Relaxed crystal structures

Sc2RuHg3 (P4/mmm), relaxed in r2SCAN:
{"group": "P4/mmm", "cell": {"a": 3.221, "c": 11.774}, "sites": [["Sc", "2g", 0, 0, 0.1316], ["Ru", "1c", 0.5, 0.5, 0], ["Hg", "1b", 0, 0, 0.5], ["Hg", "2h", 0.5, 0.5, 0.3113]]}

ScRuAl (Cmcm), relaxed in r2SCAN:
{"group": "Cmcm", "cell": {"a": 5.181, "b": 8.92, "c": 8.585}, "sites": [["Sc", "8f", 0, 0.3271, 0.0587], ["Ru", "4a", 0, 0, 0], ["Ru", "4c", 0, 0.8234, 0.25], ["Al", "8g", 0.2494, 0.081, 0.25]]}

Sc6Ru2Ga (Immm), relaxed in r2SCAN:
{"group": "Immm", "cell": {"a": 8.66, "b": 8.738, "c": 9.728}, "sites": [["Sc", "8n", 0.2839, 0.1798, 0], ["Sc", "8m", 0.3075, 0, 0.333], ["Sc", "8l", 0, 0.1999, 0.2424], ["Ru", "4j", 0.5, 0, 0.1371], ["Ru", "4g", 0, 0.3222, 0], ["Ga", "2c", 0.5, 0.5, 0], ["Ga", "2a", 0, 0, 0]]}

Sc6Ru2In (Immm), relaxed in r2SCAN:
{"group": "Immm", "cell": {"a": 8.749, "b": 8.921, "c": 9.837}, "sites": [["Sc", "8n", 0.2887, 0.1845, 0], ["Sc", "8m", 0.3103, 0, 0.3302], ["Sc", "8l", 0, 0.2087, 0.2407], ["Ru", "4j", 0.5, 0, 0.1342], ["Ru", "4g", 0, 0.3272, 0], ["In", "2c", 0.5, 0.5, 0], ["In", "2a", 0, 0, 0]]}

Sc12Ru4InGa (Immm), relaxed in r2SCAN:
{"group": "Immm", "cell": {"a": 8.726, "b": 8.767, "c": 9.827}, "sites": [["Sc", "8n", 0.2837, 0.1801, 0], ["Sc", "8m", 0.3111, 0, 0.3308], ["Sc", "8l", 0, 0.2019, 0.2387], ["Ru", "4j", 0.5, 0, 0.1351], ["Ru", "4g", 0, 0.3224, 0], ["In", "2c", 0.5, 0.5, 0], ["Ga", "2a", 0, 0, 0]]}

Sc12Co4Ru3 (Immm), relaxed in r2SCAN:
{"group": "Immm", "cell": {"a": 9.243, "b": 8.762, "c": 8.809}, "sites": [["Sc", "8l", 0, 0.1915, 0.2837], ["Sc", "8m", 0.2752, 0, 0.1773], ["Sc", "8n", 0.1881, 0.3132, 0], ["Co", "4f", 0.3856, 0.5, 0], ["Co", "4h", 0, 0.3782, 0.5], ["Ru", "4j", 0.5, 0, 0.3382], ["Ru", "2a", 0, 0, 0]]}

Sc12Ru7 (Im-3), no spin, relaxed in r2SCAN:
{"group": "Im-3", "cell": {"a": 9.048}, "sites": [["Sc", "24g", 0, 0.1895, 0.2847], ["Ru", "2a", 0, 0, 0], ["Ru", "12e", 0.1336, 0, 0.5]]}

Sc6NiRuGa (Immm), relaxed in r2SCAN:
{"group": "Immm", "cell": {"a": 8.613, "b": 8.841, "c": 9.431}, "sites": [["Sc", "8n", 0.28, 0.1809, 0], ["Sc", "8m", 0.3091, 0, 0.3275], ["Sc", "8l", 0, 0.1948, 0.2454], ["Ni", "4j", 0.5, 0, 0.1227], ["Ru", "4g", 0, 0.3275, 0], ["Ga", "2c", 0.5, 0.5, 0], ["Ga", "2a", 0, 0, 0]]}

Sc6RuPtGa (Immm), relaxed in r2SCAN:
{"group": "Immm", "cell": {"a": 8.634, "b": 8.81, "c": 9.834}, "sites": [["Sc", "8n", 0.2834, 0.1826, 0], ["Sc", "8m", 0.303, 0, 0.3402], ["Sc", "8l", 0, 0.1973, 0.238], ["Pt", "4j", 0.5, 0, 0.1387], ["Ru", "4g", 0, 0.3241, 0], ["Ga", "2c", 0.5, 0.5, 0], ["Ga", "2a", 0, 0, 0]]}

Sc6Ru2Al (Immm), relaxed in r2SCAN:
{"group": "Immm", "cell": {"a": 8.674, "b": 8.765, "c": 9.797}, "sites": [["Sc", "8n", 0.2864, 0.182, 0], ["Sc", "8m", 0.3075, 0, 0.3313], ["Sc", "8l", 0, 0.2016, 0.2411], ["Ru", "4j", 0.5, 0, 0.1364], ["Ru", "4g", 0, 0.3204, 0], ["Al", "2c", 0.5, 0.5, 0], ["Al", "2a", 0, 0, 0]]}

Sc4Zr2Ru2Al (Immm), relaxed in r2SCAN:
{"group": "Immm", "cell": {"a": 8.507, "b": 8.746, "c": 10.023}, "sites": [["Zr", "8n", 0.2959, 0.184, 0], ["Sc", "8m", 0.3044, 0, 0.3319], ["Sc", "8l", 0, 0.2026, 0.2355], ["Ru", "4j", 0.5, 0, 0.1391], ["Ru", "4g", 0, 0.3187, 0], ["Al", "2c", 0.5, 0.5, 0], ["Al", "2a", 0, 0, 0]]}

Lu4Sc2Ru2Al (Immm), relaxed in r2SCAN:
{"group": "Immm", "cell": {"a": 8.843, "b": 9.012, "c": 10.141}, "sites": [["Sc", "8n", 0.284, 0.1766, 0], ["Lu", "8m", 0.3075, 0, 0.3338], ["Lu", "8l", 0, 0.2016, 0.2452], ["Ru", "4j", 0.5, 0, 0.1303], ["Ru", "4g", 0, 0.3145, 0], ["Al", "2c", 0.5, 0.5, 0], ["Al", "2a", 0, 0, 0]]}

Sc6RuOsAl (Immm), relaxed in r2SCAN:
{"group": "Immm", "cell": {"a": 8.729, "b": 8.771, "c": 9.817}, "sites": [["Sc", "8n", 0.2845, 0.1828, 0], ["Sc", "8m", 0.3075, 0, 0.3315], ["Sc", "8l", 0, 0.2038, 0.2422], ["Os", "4j", 0.5, 0, 0.133], ["Ru", "4g", 0, 0.3208, 0], ["Al", "2c", 0.5, 0.5, 0], ["Al", "2a", 0, 0, 0]]}

Sc6RuRhAl (Immm), relaxed in r2SCAN:
{"group": "Immm", "cell": {"a": 8.673, "b": 8.802, "c": 9.765}, "sites": [["Sc", "8n", 0.2844, 0.1826, 0], ["Sc", "8m", 0.3064, 0, 0.333], ["Sc", "8l", 0, 0.1981, 0.2401], ["Rh", "4j", 0.5, 0, 0.1362], ["Ru", "4g", 0, 0.3214, 0], ["Al", "2c", 0.5, 0.5, 0], ["Al", "2a", 0, 0, 0]]}
